Relaxed structures from a DFT study of these cases:
- Al in place of one Ru atom in the top plane of the Ru(10-11) surface
- Al in place of one Ru atom 0.3 Å below the Ru(10-11) surface
- Al in place of one Ru atom 2.3 Å below the Ru(10-11) surface
- Al in place of one Ru atom 4.4 Å below the Ru(10-11) surface

They can include metastable forms, forms that only their symmetry keeps from distorting, and reference structures, such as a clean host or a free molecule. Many lattices were held, and may come from another functional. Learned potentials proposed many of the starting structures, and made any amorphous part.

A slab (60 Ru atoms), relaxed in rev-vdW-DF2 with the first 20 atoms held:
60
Lattice="8.3445 0 0 -2.6488 7.9129 0 0 0 24.1" pbc="T T F"
Ru 7.756 1.501 5.5
Ru 5.557 3.083 5.5
Ru 3.358 4.666 5.5
Ru 1.16 6.248 5.5
Ru -1.039 7.831 5.5
Ru 4.023 0.952 5.843
Ru 1.825 2.535 5.843
Ru -0.374 4.117 5.843
Ru 5.772 5.7 5.843
Ru 3.573 7.283 5.843
Ru 5.997 1.376 7.556
Ru 3.798 2.958 7.556
Ru 1.6 4.541 7.556
Ru -0.599 6.123 7.556
Ru 5.547 7.706 7.556
Ru 2.264 0.827 7.899
Ru 0.066 2.41 7.899
Ru 6.212 3.992 7.899
Ru 4.013 5.575 7.899
Ru 1.814 7.158 7.899
Ru 4.237 1.25 9.618
Ru 2.038 2.832 9.617
Ru -0.16 4.415 9.618
Ru 5.986 5.997 9.617
Ru 3.787 7.58 9.617
Ru 0.506 0.703 9.96
Ru 6.651 2.285 9.961
Ru 4.453 3.868 9.961
Ru 2.255 5.45 9.961
Ru 0.056 7.033 9.961
Ru 2.479 1.125 11.666
Ru 0.28 2.707 11.665
Ru 6.425 4.289 11.665
Ru 4.227 5.872 11.665
Ru 2.028 7.455 11.665
Ru 7.092 0.578 12.013
Ru 4.893 2.161 12.012
Ru 2.694 3.743 12.013
Ru 0.496 5.326 12.013
Ru -1.703 6.909 12.012
Ru 0.715 0.993 13.759
Ru 6.86 2.575 13.758
Ru 4.661 4.157 13.759
Ru 2.463 5.74 13.759
Ru 0.265 7.322 13.758
Ru 5.322 0.437 14.078
Ru 3.123 2.019 14.079
Ru 0.924 3.602 14.078
Ru -1.275 5.185 14.077
Ru 4.872 6.767 14.078
Ru 7.317 0.89 15.74
Ru 5.119 2.473 15.741
Ru 2.919 4.055 15.741
Ru 0.721 5.639 15.74
Ru -1.477 7.221 15.74
Ru 3.568 0.317 16.035
Ru 1.368 1.9 16.036
Ru -0.831 3.483 16.035
Ru 5.316 5.065 16.035
Ru 3.117 6.647 16.035

A slab (1 Al and 59 Ru atoms), relaxed in rev-vdW-DF2 with the first 20 atoms held:
60
Lattice="8.3445 0 0 -2.6488 7.9129 0 0 0 24.1" pbc="T T F"
Ru 7.756 1.501 5.5
Ru 5.557 3.083 5.5
Ru 3.358 4.666 5.5
Ru 1.16 6.248 5.5
Ru -1.039 7.831 5.5
Ru 4.023 0.952 5.843
Ru 1.825 2.535 5.843
Ru -0.374 4.117 5.843
Ru 5.772 5.7 5.843
Ru 3.573 7.283 5.843
Ru 5.997 1.376 7.556
Ru 3.798 2.958 7.556
Ru 1.6 4.541 7.556
Ru -0.599 6.123 7.556
Ru 5.547 7.706 7.556
Ru 2.264 0.827 7.899
Ru 0.066 2.41 7.899
Ru 6.212 3.992 7.899
Ru 4.013 5.575 7.899
Ru 1.814 7.158 7.899
Ru 4.239 1.251 9.62
Ru 2.037 2.83 9.618
Ru -0.159 4.418 9.62
Ru 5.987 5.995 9.616
Ru 3.784 7.58 9.616
Ru 0.505 0.702 9.966
Ru 6.651 2.286 9.961
Ru 4.452 3.867 9.958
Ru 2.254 5.449 9.958
Ru 0.056 7.033 9.961
Ru 2.479 1.12 11.662
Ru 0.275 2.707 11.662
Ru 6.431 4.295 11.668
Ru 4.225 5.87 11.669
Ru 2.031 7.461 11.668
Ru 7.089 0.576 12.009
Ru 4.887 2.164 12.024
Ru 2.694 3.743 12.024
Ru 0.5 5.321 12.024
Ru -1.704 6.906 12.009
Ru 0.705 0.98 13.721
Ru 6.869 2.573 13.759
Ru 4.669 4.168 13.761
Ru 2.47 5.752 13.761
Ru 0.259 7.331 13.759
Ru 5.324 0.447 14.091
Ru 3.142 2.026 14.053
Ru 0.924 3.623 14.053
Ru -1.266 5.19 14.091
Ru 4.881 6.781 14.08
Ru 7.339 0.902 15.744
Ru 5.113 2.475 15.747
Ru 0.724 5.635 15.747
Ru -1.474 7.246 15.744
Ru 2.944 4.09 15.77
Ru 3.578 0.322 16.046
Ru -0.83 3.496 16.046
Ru 5.336 5.066 16.026
Ru 3.11 6.667 16.027
Al 1.415 1.965 16.182

A slab (1 Al and 59 Ru atoms), relaxed in rev-vdW-DF2 with the first 20 atoms held:
60
Lattice="8.3445 0 0 -2.6488 7.9129 0 0 0 24.1" pbc="T T F"
Ru 7.756 1.501 5.5
Ru 5.557 3.083 5.5
Ru 3.358 4.666 5.5
Ru 1.16 6.248 5.5
Ru -1.039 7.831 5.5
Ru 4.023 0.952 5.843
Ru 1.825 2.535 5.843
Ru -0.374 4.117 5.843
Ru 5.772 5.7 5.843
Ru 3.573 7.283 5.843
Ru 5.997 1.376 7.556
Ru 3.798 2.958 7.556
Ru 1.6 4.541 7.556
Ru -0.599 6.123 7.556
Ru 5.547 7.706 7.556
Ru 2.264 0.827 7.899
Ru 0.066 2.41 7.899
Ru 6.212 3.992 7.899
Ru 4.013 5.575 7.899
Ru 1.814 7.158 7.899
Ru 4.238 1.249 9.62
Ru 2.041 2.835 9.627
Ru -0.16 4.415 9.62
Ru 5.987 5.996 9.612
Ru 3.785 7.581 9.612
Ru 0.509 0.707 9.96
Ru 6.652 2.287 9.96
Ru 4.452 3.863 9.958
Ru 2.251 5.448 9.958
Ru 0.057 7.033 9.96
Ru 2.48 1.125 11.661
Ru 0.281 2.708 11.661
Ru 6.416 4.284 11.678
Ru 4.231 5.877 11.662
Ru 2.027 7.444 11.678
Ru 7.095 0.583 12.012
Ru 4.892 2.155 12.018
Ru 2.697 3.746 12.017
Ru 0.491 5.323 12.018
Ru -1.699 6.912 12.011
Ru 4.659 4.177 13.728
Ru 2.482 5.744 13.728
Ru 0.72 0.999 13.756
Ru 6.852 2.578 13.762
Ru 0.27 7.316 13.762
Ru 5.327 0.448 14.089
Ru 3.114 2.014 14.07
Ru 0.923 3.591 14.07
Ru -1.266 5.194 14.089
Ru 4.878 6.776 14.052
Ru 7.303 0.906 15.749
Ru -1.458 7.213 15.749
Ru 5.131 2.495 15.758
Ru 0.737 5.657 15.757
Al 2.888 4.012 15.908
Ru 3.576 0.318 16.035
Ru 1.345 1.869 16.036
Ru -0.833 3.492 16.035
Ru 5.274 5.131 16.046
Ru 3.192 6.63 16.046

A slab (1 Al and 59 Ru atoms), relaxed in rev-vdW-DF2 with the first 20 atoms held:
60
Lattice="8.3445 0 0 -2.6488 7.9129 0 0 0 24.1" pbc="T T F"
Ru 7.756 1.501 5.5
Ru 5.557 3.083 5.5
Ru 3.358 4.666 5.5
Ru 1.16 6.248 5.5
Ru -1.039 7.831 5.5
Ru 4.023 0.952 5.843
Ru 1.825 2.535 5.843
Ru -0.374 4.117 5.843
Ru 5.772 5.7 5.843
Ru 3.573 7.283 5.843
Ru 5.997 1.376 7.556
Ru 3.798 2.958 7.556
Ru 1.6 4.541 7.556
Ru -0.599 6.123 7.556
Ru 5.547 7.706 7.556
Ru 2.264 0.827 7.899
Ru 0.066 2.41 7.899
Ru 6.212 3.992 7.899
Ru 4.013 5.575 7.899
Ru 1.814 7.158 7.899
Ru 4.23 1.248 9.628
Ru 2.045 2.841 9.623
Ru -0.159 4.407 9.628
Ru 5.982 5.996 9.606
Ru 3.787 7.575 9.606
Ru 0.508 0.705 9.963
Ru 6.652 2.283 9.959
Ru 4.455 3.868 9.964
Ru 2.255 5.452 9.964
Ru 0.054 7.033 9.958
Ru 2.486 1.128 11.66
Ru 0.281 2.715 11.66
Ru 6.426 4.283 11.67
Ru 4.234 5.881 11.673
Ru 2.023 7.453 11.67
Ru 7.08 0.564 11.995
Ru 4.899 2.165 12.017
Ru 2.697 3.746 12.024
Ru 0.499 5.333 12.017
Ru -1.712 6.892 11.995
Al 0.709 0.984 13.731
Ru 6.852 2.59 13.763
Ru 4.678 4.161 13.761
Ru 2.462 5.756 13.761
Ru 0.282 7.319 13.764
Ru 5.35 0.45 14.081
Ru 3.136 2.044 14.097
Ru 0.944 3.622 14.098
Ru -1.271 5.216 14.081
Ru 4.861 6.752 14.073
Ru 7.338 0.924 15.752
Ru 5.129 2.474 15.756
Ru 2.903 4.032 15.756
Ru 0.719 5.648 15.756
Ru -1.453 7.25 15.752
Ru 3.589 0.313 16.028
Ru -0.841 3.502 16.027
Ru 5.322 5.086 16.039
Ru 3.135 6.66 16.039
Ru 1.383 1.92 16.064

A slab (1 Al and 59 Ru atoms), relaxed in rev-vdW-DF2 with the first 20 atoms held:
60
Lattice="8.3445 0 0 -2.6488 7.9129 0 0 0 24.1" pbc="T T F"
Ru 7.756 1.501 5.5
Ru 5.557 3.083 5.5
Ru 3.358 4.666 5.5
Ru 1.16 6.248 5.5
Ru -1.039 7.831 5.5
Ru 4.023 0.952 5.843
Ru 1.825 2.535 5.843
Ru -0.374 4.117 5.843
Ru 5.772 5.7 5.843
Ru 3.573 7.283 5.843
Ru 5.997 1.376 7.556
Ru 3.798 2.958 7.556
Ru 1.6 4.541 7.556
Ru -0.599 6.123 7.556
Ru 5.547 7.706 7.556
Ru 2.264 0.827 7.899
Ru 0.066 2.41 7.899
Ru 6.212 3.992 7.899
Ru 4.013 5.575 7.899
Ru 1.814 7.158 7.899
Ru 4.232 1.252 9.617
Ru 2.045 2.839 9.597
Ru -0.155 4.423 9.597
Ru 5.99 5.992 9.618
Ru 3.795 7.59 9.627
Ru 0.496 0.685 9.954
Ru 6.638 2.269 9.954
Ru 4.456 3.876 9.962
Ru 2.255 5.452 9.965
Ru 0.063 7.038 9.962
Ru 2.496 1.114 11.678
Al 0.286 2.716 11.674
Ru 6.41 4.302 11.677
Ru 4.238 5.867 11.665
Ru 2.02 7.463 11.665
Ru 7.083 0.565 12.004
Ru 4.902 2.164 12.017
Ru 2.712 3.759 12.029
Ru 0.506 5.347 12.029
Ru -1.701 6.917 12.017
Ru 2.461 5.736 13.749
Ru 0.727 0.991 13.775
Ru 6.856 2.585 13.775
Ru 4.679 4.164 13.769
Ru 0.266 7.34 13.77
Ru 5.327 0.441 14.082
Ru 3.123 2.029 14.083
Ru 0.95 3.637 14.102
Ru -1.264 5.187 14.083
Ru 4.874 6.772 14.081
Ru 7.317 0.888 15.739
Ru 5.136 2.481 15.736
Ru -1.475 7.239 15.736
Ru 2.933 4.069 15.762
Ru 0.73 5.654 15.762
Ru 3.573 0.332 16.039
Ru 1.371 1.909 16.045
Ru -0.821 3.487 16.047
Ru 5.329 5.074 16.038
Ru 3.117 6.648 16.035
